Relaxed structures: Fm-3m NaI(100) on Pm-3m KHgF3(100)

5 cells of NaI(100) on 5 of KHgF3(100), with [03-1] along [012]; the film is strained by +0.0% and +0.0% in the plane and +0.3% along its normal. The learned potential PET-MAD placed the film on the substrate, for up to three pairs of terminations. DFT then relaxed up to 6 Å on each side of the interface, with the rest of the substrate held and the rest of the film rigid, and the same atoms of each slab alone.

The interface (75 F, 25 Hg, 30 I, 25 K and 30 Na atoms), relaxed in r2SCAN+rVV10:
185
Lattice="4.5102 9.0205 0 -9.0205 4.5102 0 0 0 51.84" pbc="T T F"
F -2.383 2.967 6.697
F -6.893 7.478 6.697
F -2.383 7.477 6.697
F 2.127 7.477 6.697
F -2.383 11.988 6.697
K -4.629 4.198 7.057
K -0.118 4.198 7.057
K -4.629 8.709 7.057
K -0.118 8.709 7.057
K -4.629 13.219 7.057
F -0.188 1.912 8.452
F -4.698 6.422 8.452
F -0.188 6.422 8.452
F -4.698 10.933 8.452
F -0.188 10.933 8.452
Hg -2.447 2.162 8.77
Hg -6.957 6.672 8.77
Hg -2.447 6.672 8.77
Hg 2.063 6.672 8.77
Hg -2.447 11.182 8.77
F -7.265 4.448 9.298
F -2.755 4.448 9.298
F 1.755 4.448 9.298
F -2.755 8.958 9.298
F 1.755 8.958 9.298
F -1.782 2.24 10.943
F -6.292 6.75 10.943
F -1.782 6.75 10.943
F 2.729 6.75 10.943
F -1.782 11.26 10.943
K -4.793 4.516 11.102
K -0.283 4.516 11.102
K -4.793 9.026 11.102
K -0.283 9.026 11.102
K 4.227 9.026 11.102
F -4.51 2.255 13.17
Hg -2.255 2.255 13.17
F 0 2.255 13.17
F -6.765 4.51 13.17
F -2.255 4.51 13.17
F 2.255 4.51 13.17
Hg -6.765 6.765 13.17
F -4.51 6.765 13.17
Hg -2.255 6.765 13.17
F 0 6.765 13.17
Hg 2.255 6.765 13.17
F -2.255 9.021 13.17
F 2.255 9.021 13.17
F -4.51 11.276 13.17
Hg -2.255 11.276 13.17
K 0 0 15.425
F -2.255 2.255 15.425
K -4.51 4.51 15.425
K 0 4.51 15.425
F -6.765 6.765 15.425
F -2.255 6.765 15.425
F 2.255 6.765 15.425
K -4.51 9.021 15.425
K 0 9.021 15.425
F -2.255 11.276 15.425
F -4.51 2.255 17.68
Hg -2.255 2.255 17.68
F 0 2.255 17.68
F -6.765 4.51 17.68
F -2.255 4.51 17.68
F 2.255 4.51 17.68
Hg -6.765 6.765 17.68
F -4.51 6.765 17.68
Hg -2.255 6.765 17.68
F 0 6.765 17.68
Hg 2.255 6.765 17.68
F -2.255 9.021 17.68
F 2.255 9.021 17.68
F -4.51 11.276 17.68
Hg -2.255 11.276 17.68
K 0 0 19.935
F -2.255 2.255 19.935
K -4.51 4.51 19.935
K 0 4.51 19.935
F -6.765 6.765 19.935
F -2.255 6.765 19.935
F 2.255 6.765 19.935
K -4.51 9.021 19.935
K 0 9.021 19.935
F -2.255 11.276 19.935
F -4.51 2.255 22.19
Hg -2.255 2.255 22.19
F 0 2.255 22.19
F -6.765 4.51 22.19
F -2.255 4.51 22.19
F 2.255 4.51 22.19
Hg -6.765 6.765 22.19
F -4.51 6.765 22.19
Hg -2.255 6.765 22.19
F 0 6.765 22.19
Hg 2.255 6.765 22.19
F -2.255 9.021 22.19
F 2.255 9.021 22.19
F -4.51 11.276 22.19
Hg -2.255 11.276 22.19
K -4.271 13.367 23.994
K -4.583 4.419 24.088
K 0.069 9.094 24.237
F 2.335 7.659 24.308
K -4.479 8.598 24.309
K -0.519 4.306 24.382
F -6.431 6.236 24.427
F -2.773 6.255 24.402
F -1.832 11.564 24.399
F -2.71 2.472 24.542
F 2.009 4.251 25.235
F -0.101 6.638 25.489
F -2.205 8.948 25.568
F -4.539 11.231 25.735
F -0.23 1.619 25.942
Hg 2.128 6.205 26.034
F -7.059 4.417 26.538
Hg -2.147 6.822 26.492
Hg -2.365 11.016 26.512
Hg -6.833 6.664 26.579
Hg -2.349 2.171 26.699
F -1.793 4.44 26.832
F -4.438 7.34 26.764
F -0.076 10.665 26.919
Na -4.667 13.156 27.006
F 2.31 7.907 27.33
I 1.624 3.899 28.665
Na -4.305 7.774 28.91
Na -1.618 4.478 29.024
I -1.036 7.523 29.029
Na -0.353 10.691 29.104
I -3.599 10.897 29.072
I -4.69 4.731 29.157
I -1.683 1.361 29.275
Na 2.151 7.119 29.283
Na -4.688 4.755 32.241
Na 1.66 3.731 32.321
I -1.445 4.337 32.304
I 2.12 6.956 32.298
I -4.225 7.947 32.263
I -0.528 10.55 32.32
I -7.838 5.167 32.35
Na -1.1 7.447 32.365
Na -3.665 11.083 32.355
Na -1.898 1.174 32.461
I -1.936 1.127 35.529
I 1.672 3.834 35.529
Na -1.485 4.285 35.529
I -4.642 4.736 35.529
Na -7.799 5.187 35.529
Na 2.123 6.991 35.529
I -1.034 7.442 35.529
Na -4.191 7.893 35.529
Na -0.583 10.599 35.529
I -3.74 11.05 35.529
Na -1.936 1.127 38.728
Na 1.672 3.834 38.728
I -1.485 4.285 38.728
Na -4.642 4.736 38.728
I -7.799 5.187 38.728
I 2.123 6.991 38.728
Na -1.034 7.442 38.728
I -4.191 7.893 38.728
I -0.583 10.599 38.728
Na -3.74 11.05 38.728
I -1.93 1.129 41.887
I 1.678 3.835 41.887
I -4.636 4.737 41.887
I -1.028 7.443 41.887
I -3.734 11.051 41.887
Na -1.47 4.291 41.952
Na -7.785 5.193 41.952
Na 2.138 6.997 41.952
Na -4.176 7.899 41.952
Na -0.568 10.605 41.952
Na -1.925 1.131 44.988
Na 1.683 3.837 44.988
Na -4.631 4.739 44.988
Na -1.023 7.446 44.988
Na -3.729 11.054 44.988
I -1.474 4.286 45.165
I -7.788 5.188 45.165
I 2.134 6.992 45.165
I -4.18 7.894 45.165
I -0.572 10.6 45.165

The strained slab of Fm-3m NaI(100) alone (30 I and 30 Na atoms), relaxed in r2SCAN+rVV10:
60
Lattice="4.5102 9.0205 0 -9.0205 4.5102 0 0 0 30.24" pbc="T T F"
I -1.933 1.12 7.084
I 1.676 3.826 7.084
I -4.639 4.729 7.084
I -1.031 7.435 7.084
I -3.737 11.043 7.084
Na -1.482 4.278 7.261
Na -7.796 5.18 7.261
Na 2.126 6.984 7.261
Na -4.188 7.886 7.261
Na -0.58 10.592 7.261
Na -1.937 1.121 10.298
Na 1.672 3.827 10.298
Na -4.643 4.729 10.298
Na -1.034 7.435 10.298
Na -3.741 11.043 10.298
I -1.486 4.278 10.363
I -7.8 5.18 10.363
I 2.122 6.984 10.363
I -4.192 7.886 10.363
I -0.584 10.592 10.363
I -1.942 1.12 13.52
I 1.666 3.826 13.52
Na -1.491 4.277 13.52
I -4.648 4.728 13.52
Na -7.805 5.179 13.52
Na 2.117 6.984 13.52
I -1.04 7.435 13.52
Na -4.197 7.886 13.52
Na -0.589 10.592 13.52
I -3.746 11.043 13.52
Na -1.942 1.12 16.72
Na 1.666 3.826 16.72
I -1.491 4.277 16.72
Na -4.648 4.728 16.72
I -7.805 5.179 16.72
I 2.117 6.984 16.72
Na -1.04 7.435 16.72
I -4.197 7.886 16.72
I -0.589 10.592 16.72
Na -3.746 11.043 16.72
I -1.936 1.121 19.878
I 1.672 3.827 19.878
Na -1.476 4.284 19.943
I -4.642 4.729 19.878
Na -7.79 5.186 19.943
Na 2.132 6.99 19.943
I -1.034 7.436 19.878
Na -4.182 7.892 19.943
Na -0.574 10.598 19.943
I -3.74 11.044 19.878
Na -1.931 1.124 22.979
Na 1.677 3.83 22.979
Na -4.637 4.732 22.979
Na -1.029 7.438 22.979
Na -3.735 11.047 22.979
I -1.48 4.279 23.156
I -7.794 5.181 23.156
I 2.128 6.985 23.156
I -4.186 7.887 23.156
I -0.578 10.593 23.156

The interface (75 F, 25 Hg, 30 I, 25 K and 30 Na atoms), relaxed in r2SCAN+rVV10:
185
Lattice="4.5102 9.0205 0 -9.0205 4.5102 0 0 0 51.84" pbc="T T F"
Hg -2.267 2.246 6.605
Hg -6.777 6.756 6.605
Hg -2.267 6.756 6.605
Hg 2.244 6.756 6.605
Hg -2.267 11.267 6.605
F -0.011 2.241 6.736
F -6.78 4.5 6.713
F -2.27 4.5 6.713
F 2.241 4.499 6.713
F -4.521 6.751 6.736
F -0.011 6.751 6.736
F -2.27 9.01 6.713
F 2.241 9.01 6.713
F -4.521 11.262 6.736
F -0.011 11.262 6.736
K -4.516 4.496 8.758
K -0.006 4.496 8.758
K -4.516 9.007 8.758
K -0.006 9.007 8.758
K 4.504 9.007 8.758
F -2.257 2.251 8.884
F -6.768 6.761 8.884
F -2.257 6.761 8.884
F 2.253 6.761 8.884
F -2.257 11.271 8.884
F -4.51 2.255 11.129
Hg -2.255 2.255 11.129
F 0 2.255 11.129
F -6.765 4.51 11.129
F -2.255 4.51 11.129
F 2.255 4.51 11.129
Hg -6.765 6.765 11.129
F -4.51 6.765 11.129
Hg -2.255 6.765 11.129
F 0 6.765 11.129
Hg 2.255 6.765 11.129
F -2.255 9.021 11.129
F 2.255 9.021 11.129
F -4.51 11.276 11.129
Hg -2.255 11.276 11.129
K 0 0 13.384
F -2.255 2.255 13.384
K -4.51 4.51 13.384
K 0 4.51 13.384
F -6.765 6.765 13.384
F -2.255 6.765 13.384
F 2.255 6.765 13.384
K -4.51 9.021 13.384
K 0 9.021 13.384
F -2.255 11.276 13.384
F -4.51 2.255 15.639
Hg -2.255 2.255 15.639
F 0 2.255 15.639
F -6.765 4.51 15.639
F -2.255 4.51 15.639
F 2.255 4.51 15.639
Hg -6.765 6.765 15.639
F -4.51 6.765 15.639
Hg -2.255 6.765 15.639
F 0 6.765 15.639
Hg 2.255 6.765 15.639
F -2.255 9.021 15.639
F 2.255 9.021 15.639
F -4.51 11.276 15.639
Hg -2.255 11.276 15.639
K 0 0 17.894
F -2.255 2.255 17.894
K -4.51 4.51 17.894
K 0 4.51 17.894
F -6.765 6.765 17.894
F -2.255 6.765 17.894
F 2.255 6.765 17.894
K -4.51 9.021 17.894
K 0 9.021 17.894
F -2.255 11.276 17.894
F -4.51 2.255 20.149
Hg -2.255 2.255 20.149
F 0 2.255 20.149
F -6.765 4.51 20.149
F -2.255 4.51 20.149
F 2.255 4.51 20.149
Hg -6.765 6.765 20.149
F -4.51 6.765 20.149
Hg -2.255 6.765 20.149
F 0 6.765 20.149
Hg 2.255 6.765 20.149
F -2.255 9.021 20.149
F 2.255 9.021 20.149
F -4.51 11.276 20.149
Hg -2.255 11.276 20.149
K 0.001 0.004 22.115
K -4.742 9.201 22.116
K -4.643 4.357 22.182
F -1.456 6.375 22.175
K 0.332 8.784 22.242
K -0.172 4.101 22.311
F -1.968 1.919 22.426
F -7.324 6.654 22.398
F 2.594 7.095 22.433
F -2.373 11.854 22.403
F -4.612 6.599 23.618
F -2.742 9.157 23.759
F -2.499 4.428 24.045
Hg -2.323 6.879 24.011
F -0.012 10.678 24.145
F -6.349 9.109 24.211
F 0.112 6.906 24.266
Hg -6.714 6.872 24.575
Hg -2.189 11.261 24.597
Hg -2.363 2.273 24.712
Hg 2.304 6.785 24.777
F 0.029 2.536 24.89
F -6.64 4.531 24.903
F -4.488 11.53 25.027
F 2.385 9.113 25.142
K -4.243 9.02 26.018
K -0.547 4.857 26.119
K -4.317 5.011 26.066
F -2.478 6.995 26.1
K -0.126 8.678 26.151
K -8.832 4.771 26.334
F -5.797 7.052 26.629
F -2.029 10.306 26.638
F -2.561 3.291 26.745
F 1.279 6.5 26.808
Na -5.515 7.208 28.892
Na -1.852 10.03 28.896
Na -2.709 3.501 28.977
Na 1.019 6.326 29.012
I 0.414 3.051 29.059
I -5.969 4.096 29.062
I -4.933 10.422 29.147
I -2.234 6.735 29.179
I 1.408 9.453 29.161
Na 4.471 8.984 29.668
Na 0.45 3.184 32.34
I -2.7 3.586 32.324
Na -5.826 4.049 32.346
I 0.918 6.307 32.333
Na -2.26 6.761 32.327
I -5.436 7.191 32.307
I -1.818 9.936 32.316
Na 1.301 9.467 32.375
Na -4.962 10.312 32.374
I -4.512 13.523 32.565
I 0.446 3.147 35.576
Na -2.711 3.598 35.576
I -5.868 4.049 35.576
Na 0.897 6.304 35.576
I -2.26 6.756 35.576
Na -5.417 7.207 35.576
Na 4.505 9.011 35.576
I 1.348 9.462 35.576
Na -1.809 9.913 35.576
I -4.966 10.364 35.576
Na 0.446 3.147 38.775
I -2.711 3.598 38.775
Na -5.868 4.049 38.775
I 0.897 6.304 38.775
Na -2.26 6.756 38.775
I -5.417 7.207 38.775
I 4.505 9.011 38.775
Na 1.348 9.462 38.775
I -1.809 9.913 38.775
Na -4.966 10.364 38.775
I 0.452 3.148 41.934
I -5.862 4.051 41.934
I -2.254 6.757 41.934
I 1.354 9.463 41.934
I -4.96 10.365 41.934
Na -2.696 3.605 41.999
Na -9.011 4.507 41.999
Na 0.912 6.311 41.999
Na -5.402 7.213 41.999
Na -1.794 9.919 41.999
Na 0.457 3.151 45.035
Na -5.857 4.053 45.035
Na -2.249 6.759 45.035
Na 1.359 9.466 45.035
Na -4.955 10.368 45.035
I -2.7 3.6 45.212
I 0.908 6.306 45.212
I -5.406 7.208 45.212
I -1.798 9.914 45.212
I -4.504 13.522 45.212
